Relaxed structures from a DFT study of the step Si2H6(g) → Si2H5* + H* (at the two atoms of one dimer (bare Si and bare Si)) on otherwise H-covered Si(001)-2×1

They can include metastable forms, forms that only their symmetry keeps from distorting, and reference structures, such as a clean host or a free molecule. Many lattices were held, and may come from another functional. Learned potentials proposed many of the starting structures, and made any amorphous part.

A slab (52 H and 114 Si atoms), relaxed in r2SCAN+rVV10 with the first 64 atoms held:
166
Lattice="15.3748 0 0 0 15.3748 0 0 0 23" pbc="T T F"
H 1.922 0.789 4.75
H 5.766 0.789 4.75
H 9.609 0.789 4.75
H 13.453 0.789 4.75
H 1.922 3.055 4.75
H 5.766 3.055 4.75
H 9.609 3.055 4.75
H 13.453 3.055 4.75
H 1.922 4.633 4.75
H 5.766 4.633 4.75
H 9.609 4.633 4.75
H 13.453 4.633 4.75
H 1.922 6.899 4.75
H 5.766 6.899 4.75
H 9.609 6.899 4.75
H 13.453 6.899 4.75
H 1.922 8.476 4.75
H 5.766 8.476 4.75
H 9.609 8.476 4.75
H 13.453 8.476 4.75
H 1.922 10.742 4.75
H 5.766 10.742 4.75
H 9.609 10.742 4.75
H 13.453 10.742 4.75
H 1.922 12.32 4.75
H 5.766 12.32 4.75
H 9.609 12.32 4.75
H 13.453 12.32 4.75
H 1.922 14.586 4.75
H 5.766 14.586 4.75
H 9.609 14.586 4.75
H 13.453 14.586 4.75
Si 1.922 1.922 5.718
Si 5.766 1.922 5.718
Si 9.609 1.922 5.718
Si 13.453 1.922 5.718
Si 1.922 5.766 5.718
Si 5.766 5.766 5.718
Si 9.609 5.766 5.718
Si 13.453 5.766 5.718
Si 1.922 9.609 5.718
Si 5.766 9.609 5.718
Si 9.609 9.609 5.718
Si 13.453 9.609 5.718
Si 1.922 13.453 5.718
Si 5.766 13.453 5.718
Si 9.609 13.453 5.718
Si 13.453 13.453 5.718
Si 0 1.922 7.077
Si 3.844 1.922 7.077
Si 7.687 1.922 7.077
Si 11.531 1.922 7.077
Si 0 5.766 7.077
Si 3.844 5.766 7.077
Si 7.687 5.766 7.077
Si 11.531 5.766 7.077
Si 0 9.609 7.077
Si 3.844 9.609 7.077
Si 7.687 9.609 7.077
Si 11.531 9.609 7.077
Si 0 13.453 7.077
Si 3.844 13.453 7.077
Si 7.687 13.453 7.077
Si 11.531 13.453 7.077
Si 3.876 0 8.433
Si 7.654 0 8.433
Si 11.564 -0.001 8.431
Si 15.342 -0.001 8.432
Si 3.876 3.844 8.434
Si 7.654 3.844 8.434
Si 11.562 3.844 8.434
Si 15.342 3.844 8.434
Si 3.876 7.687 8.433
Si 7.654 7.687 8.433
Si 11.564 7.687 8.432
Si 15.343 7.687 8.434
Si 3.877 11.531 8.433
Si 7.655 11.531 8.432
Si 11.567 11.532 8.43
Si 15.343 11.531 8.434
Si 9.61 0 9.703
Si 1.922 3.844 9.708
Si 9.608 3.847 9.708
Si 1.923 7.685 9.708
Si 9.609 7.686 9.703
Si 1.923 11.529 9.707
Si 9.613 11.536 9.699
Si 1.921 15.373 9.705
Si 5.765 0 9.874
Si 5.765 3.845 9.876
Si 13.451 3.845 9.875
Si 5.764 7.685 9.876
Si 13.453 7.688 9.873
Si 5.765 11.531 9.873
Si 13.453 11.53 9.875
Si 13.452 15.373 9.872
Si 1.92 1.92 11.018
Si 9.61 1.921 11.016
Si 1.923 5.764 11.025
Si 9.604 5.769 11.025
Si 1.924 9.608 11.022
Si 9.617 9.614 11.006
Si 1.922 13.452 11.02
Si 9.61 13.454 11.018
Si 5.763 1.922 11.274
Si 13.451 1.919 11.27
Si 5.763 5.764 11.283
Si 13.449 5.769 11.275
Si 5.766 9.608 11.272
Si 13.453 9.608 11.276
Si 5.765 13.453 11.274
Si 13.453 13.452 11.275
Si 0.106 1.917 12.508
Si 3.73 1.919 12.511
Si 7.797 1.919 12.507
Si 11.422 1.92 12.509
Si 0.106 5.766 12.512
Si 3.733 5.76 12.526
Si 7.794 5.772 12.524
Si 11.417 5.77 12.516
Si 0.111 9.608 12.513
Si 3.737 9.608 12.516
Si 7.807 9.609 12.489
Si 11.418 9.609 12.512
Si 0.11 13.451 12.513
Si 3.734 13.451 12.513
Si 7.798 13.452 12.51
Si 11.421 13.453 12.512
Si 0.717 -0.001 13.73
Si 8.405 0 13.729
Si 10.813 0 13.73
Si 0.707 3.84 13.726
Si 3.111 3.834 13.733
Si 8.413 3.839 13.724
Si 10.817 3.842 13.725
Si 0.716 7.686 13.733
Si 3.124 7.687 13.735
Si 8.389 7.701 13.747
Si 10.801 7.69 13.736
Si 0.719 11.53 13.731
Si 3.127 11.53 13.733
Si 8.404 11.526 13.722
Si 10.81 11.531 13.728
Si 3.124 15.373 13.73
H 0.182 0 15.123
H 3.658 0.001 15.124
H 7.87 0.001 15.122
H 11.347 0.002 15.123
H 0.172 3.837 15.119
H 3.622 3.813 15.134
H 7.897 3.816 15.122
H 11.347 3.841 15.121
H 0.182 7.687 15.126
H 3.653 7.696 15.132
H 11.337 7.694 15.129
H 0.184 11.53 15.125
H 3.661 11.531 15.127
H 7.868 11.522 15.115
H 11.343 11.53 15.123
H 5.563 5.428 15.309
H 6.437 9.081 15.76
Si 7.388 7.936 15.862
Si 6.172 6.049 16.514
H 8.402 8.289 16.892
H 7.048 5.05 17.173
H 5.084 6.426 17.453

A slab (52 H and 114 Si atoms), relaxed in rev-vdW-DF2 with the first 64 atoms held:
166
Lattice="15.3748 0 0 0 15.3748 0 0 0 23" pbc="T T F"
H 1.922 0.789 4.75
H 5.766 0.789 4.75
H 9.609 0.789 4.75
H 13.453 0.789 4.75
H 1.922 3.055 4.75
H 5.766 3.055 4.75
H 9.609 3.055 4.75
H 13.453 3.055 4.75
H 1.922 4.633 4.75
H 5.766 4.633 4.75
H 9.609 4.633 4.75
H 13.453 4.633 4.75
H 1.922 6.899 4.75
H 5.766 6.899 4.75
H 9.609 6.899 4.75
H 13.453 6.899 4.75
H 1.922 8.476 4.75
H 5.766 8.476 4.75
H 9.609 8.476 4.75
H 13.453 8.476 4.75
H 1.922 10.742 4.75
H 5.766 10.742 4.75
H 9.609 10.742 4.75
H 13.453 10.742 4.75
H 1.922 12.32 4.75
H 5.766 12.32 4.75
H 9.609 12.32 4.75
H 13.453 12.32 4.75
H 1.922 14.586 4.75
H 5.766 14.586 4.75
H 9.609 14.586 4.75
H 13.453 14.586 4.75
Si 1.922 1.922 5.718
Si 5.766 1.922 5.718
Si 9.609 1.922 5.718
Si 13.453 1.922 5.718
Si 1.922 5.766 5.718
Si 5.766 5.766 5.718
Si 9.609 5.766 5.718
Si 13.453 5.766 5.718
Si 1.922 9.609 5.718
Si 5.766 9.609 5.718
Si 9.609 9.609 5.718
Si 13.453 9.609 5.718
Si 1.922 13.453 5.718
Si 5.766 13.453 5.718
Si 9.609 13.453 5.718
Si 13.453 13.453 5.718
Si 0 1.922 7.077
Si 3.844 1.922 7.077
Si 7.687 1.922 7.077
Si 11.531 1.922 7.077
Si 0 5.766 7.077
Si 3.844 5.766 7.077
Si 7.687 5.766 7.077
Si 11.531 5.766 7.077
Si 0 9.609 7.077
Si 3.844 9.609 7.077
Si 7.687 9.609 7.077
Si 11.531 9.609 7.077
Si 0 13.453 7.077
Si 3.844 13.453 7.077
Si 7.687 13.453 7.077
Si 11.531 13.453 7.077
Si 3.876 0 8.443
Si 7.654 0 8.443
Si 11.564 -0.001 8.442
Si 15.342 -0.001 8.442
Si 3.876 3.844 8.445
Si 7.654 3.844 8.445
Si 11.562 3.844 8.444
Si 15.342 3.844 8.445
Si 3.877 7.686 8.444
Si 7.653 7.687 8.444
Si 11.565 7.686 8.442
Si 15.344 7.687 8.445
Si 3.877 11.531 8.443
Si 7.655 11.531 8.443
Si 11.568 11.533 8.44
Si 15.343 11.531 8.444
Si 9.61 0 9.724
Si 1.922 3.844 9.729
Si 9.608 3.847 9.73
Si 1.924 7.685 9.73
Si 9.61 7.686 9.724
Si 1.923 11.53 9.728
Si 9.614 11.537 9.719
Si 1.922 15.373 9.726
Si 5.765 0 9.892
Si 5.765 3.845 9.895
Si 13.452 3.845 9.892
Si 5.764 7.684 9.895
Si 13.453 7.688 9.89
Si 5.765 11.531 9.891
Si 13.454 11.531 9.892
Si 13.453 15.373 9.889
Si 1.92 1.92 11.049
Si 9.61 1.921 11.048
Si 9.62 9.614 11.036
Si 9.611 13.454 11.049
Si 1.924 5.764 11.059
Si 9.604 5.769 11.057
Si 1.925 9.608 11.053
Si 1.923 13.452 11.051
Si 5.763 1.922 11.3
Si 13.452 1.919 11.296
Si 5.763 5.764 11.311
Si 13.45 5.769 11.3
Si 5.766 9.608 11.298
Si 13.454 9.608 11.301
Si 5.766 13.453 11.3
Si 13.454 13.453 11.3
Si 0.103 1.917 12.547
Si 7.795 1.919 12.546
Si 11.426 1.919 12.547
Si 7.807 9.609 12.523
Si 7.795 13.452 12.548
Si 3.733 1.919 12.55
Si 0.102 5.766 12.551
Si 3.736 5.76 12.569
Si 7.792 5.771 12.564
Si 11.422 5.77 12.553
Si 0.108 9.609 12.551
Si 3.741 9.608 12.555
Si 11.423 9.609 12.55
Si 0.107 13.451 12.551
Si 3.738 13.451 12.552
Si 11.425 13.453 12.55
Si 0.712 -0.001 13.781
Si 8.401 -0.001 13.78
Si 10.818 0 13.78
Si 0.7 3.84 13.777
Si 3.113 3.832 13.786
Si 8.412 3.838 13.773
Si 10.825 3.842 13.775
Si 0.71 7.687 13.783
Si 3.126 7.689 13.786
Si 8.388 7.703 13.793
Si 10.807 7.691 13.785
Si 0.715 11.53 13.782
Si 3.132 11.529 13.784
Si 8.4 11.525 13.77
Si 10.816 11.531 13.779
Si 3.129 15.373 13.781
H 0.166 -0.001 15.183
H 3.675 0.001 15.184
H 7.854 0.001 15.182
H 11.364 0.002 15.183
H 0.153 3.837 15.179
H 3.633 3.808 15.197
H 7.89 3.809 15.183
H 11.366 3.841 15.18
H 0.164 7.688 15.186
H 3.662 7.703 15.194
H 11.351 7.695 15.189
H 0.168 11.529 15.184
H 3.678 11.53 15.187
H 7.853 11.521 15.173
H 11.359 11.529 15.183
H 5.562 5.42 15.325
H 6.409 9.098 15.792
Si 7.369 7.947 15.909
Si 6.153 6.044 16.55
H 8.385 8.311 16.951
H 7.038 5.041 17.217
H 5.041 6.411 17.483

A slab (52 H and 114 Si atoms), relaxed in PBEsol with the first 64 atoms held:
166
Lattice="15.3748 0 0 0 15.3748 0 0 0 23" pbc="T T F"
H 1.922 0.789 4.75
H 5.766 0.789 4.75
H 9.609 0.789 4.75
H 13.453 0.789 4.75
H 1.922 3.055 4.75
H 5.766 3.055 4.75
H 9.609 3.055 4.75
H 13.453 3.055 4.75
H 1.922 4.633 4.75
H 5.766 4.633 4.75
H 9.609 4.633 4.75
H 13.453 4.633 4.75
H 1.922 6.899 4.75
H 5.766 6.899 4.75
H 9.609 6.899 4.75
H 13.453 6.899 4.75
H 1.922 8.476 4.75
H 5.766 8.476 4.75
H 9.609 8.476 4.75
H 13.453 8.476 4.75
H 1.922 10.742 4.75
H 5.766 10.742 4.75
H 9.609 10.742 4.75
H 13.453 10.742 4.75
H 1.922 12.32 4.75
H 5.766 12.32 4.75
H 9.609 12.32 4.75
H 13.453 12.32 4.75
H 1.922 14.586 4.75
H 5.766 14.586 4.75
H 9.609 14.586 4.75
H 13.453 14.586 4.75
Si 1.922 1.922 5.718
Si 5.766 1.922 5.718
Si 9.609 1.922 5.718
Si 13.453 1.922 5.718
Si 1.922 5.766 5.718
Si 5.766 5.766 5.718
Si 9.609 5.766 5.718
Si 13.453 5.766 5.718
Si 1.922 9.609 5.718
Si 5.766 9.609 5.718
Si 9.609 9.609 5.718
Si 13.453 9.609 5.718
Si 1.922 13.453 5.718
Si 5.766 13.453 5.718
Si 9.609 13.453 5.718
Si 13.453 13.453 5.718
Si 0 1.922 7.077
Si 3.844 1.922 7.077
Si 7.687 1.922 7.077
Si 11.531 1.922 7.077
Si 0 5.766 7.077
Si 3.844 5.766 7.077
Si 7.687 5.766 7.077
Si 11.531 5.766 7.077
Si 0 9.609 7.077
Si 3.844 9.609 7.077
Si 7.687 9.609 7.077
Si 11.531 9.609 7.077
Si 0 13.453 7.077
Si 3.844 13.453 7.077
Si 7.687 13.453 7.077
Si 11.531 13.453 7.077
Si 3.878 0 8.432
Si 7.652 0 8.432
Si 11.565 -0.001 8.431
Si 15.339 -0.001 8.431
Si 3.878 3.844 8.433
Si 7.652 3.844 8.433
Si 11.564 3.844 8.434
Si 15.339 3.845 8.433
Si 3.878 7.687 8.432
Si 7.651 7.687 8.432
Si 11.566 7.686 8.432
Si 15.341 7.687 8.433
Si 3.878 11.531 8.432
Si 7.653 11.531 8.432
Si 11.569 11.532 8.43
Si 15.34 11.531 8.433
Si 9.609 0 9.702
Si 1.922 3.844 9.705
Si 9.607 3.847 9.707
Si 1.923 7.685 9.706
Si 9.609 7.686 9.701
Si 1.922 11.53 9.704
Si 9.613 11.536 9.697
Si 1.921 15.373 9.702
Si 5.765 0 9.874
Si 5.765 3.845 9.876
Si 13.451 3.845 9.875
Si 5.764 7.685 9.875
Si 13.453 7.688 9.874
Si 5.765 11.531 9.874
Si 13.453 11.53 9.876
Si 13.452 15.373 9.872
Si 1.92 1.92 11.017
Si 9.609 1.922 11.017
Si 1.923 5.764 11.024
Si 9.604 5.77 11.026
Si 1.924 9.608 11.021
Si 9.616 9.613 11.006
Si 1.922 13.452 11.019
Si 9.609 13.454 11.018
Si 5.763 1.922 11.273
Si 13.451 1.92 11.269
Si 5.764 5.765 11.279
Si 13.449 5.769 11.274
Si 5.765 9.608 11.269
Si 13.452 9.608 11.275
Si 5.765 13.453 11.273
Si 13.452 13.452 11.273
Si 0.105 1.918 12.505
Si 3.731 1.919 12.507
Si 7.796 1.92 12.506
Si 11.422 1.92 12.507
Si 0.106 5.766 12.509
Si 3.735 5.761 12.521
Si 7.793 5.772 12.521
Si 11.418 5.769 12.514
Si 0.11 9.608 12.51
Si 3.737 9.608 12.511
Si 7.805 9.607 12.487
Si 11.418 9.609 12.509
Si 0.109 13.451 12.509
Si 3.734 13.452 12.51
Si 7.796 13.452 12.508
Si 11.421 13.453 12.509
Si 0.72 -0.001 13.722
Si 3.12 -0.001 13.723
Si 8.409 -0.001 13.723
Si 10.808 0 13.723
Si 0.712 3.84 13.719
Si 3.11 3.836 13.725
Si 8.414 3.841 13.72
Si 10.812 3.842 13.721
Si 0.722 7.686 13.726
Si 3.123 7.687 13.727
Si 8.392 7.7 13.744
Si 10.796 7.69 13.729
Si 0.722 11.53 13.724
Si 3.122 11.53 13.725
Si 8.406 11.524 13.715
Si 10.806 11.531 13.721
H 0.186 0 15.131
H 3.654 0.001 15.132
H 7.875 0 15.131
H 11.342 0.002 15.132
H 0.179 3.838 15.128
H 3.629 3.821 15.139
H 7.893 3.829 15.134
H 11.343 3.841 15.13
H 0.188 7.687 15.135
H 3.657 7.693 15.138
H 11.332 7.695 15.137
H 0.189 11.53 15.133
H 3.656 11.531 15.133
H 7.87 11.516 15.123
H 11.338 11.53 15.131
H 5.53 5.435 15.296
H 6.457 9.094 15.776
Si 7.403 7.927 15.866
Si 6.173 6.045 16.509
H 8.432 8.264 16.907
H 7.054 5.018 17.152
H 5.093 6.429 17.476
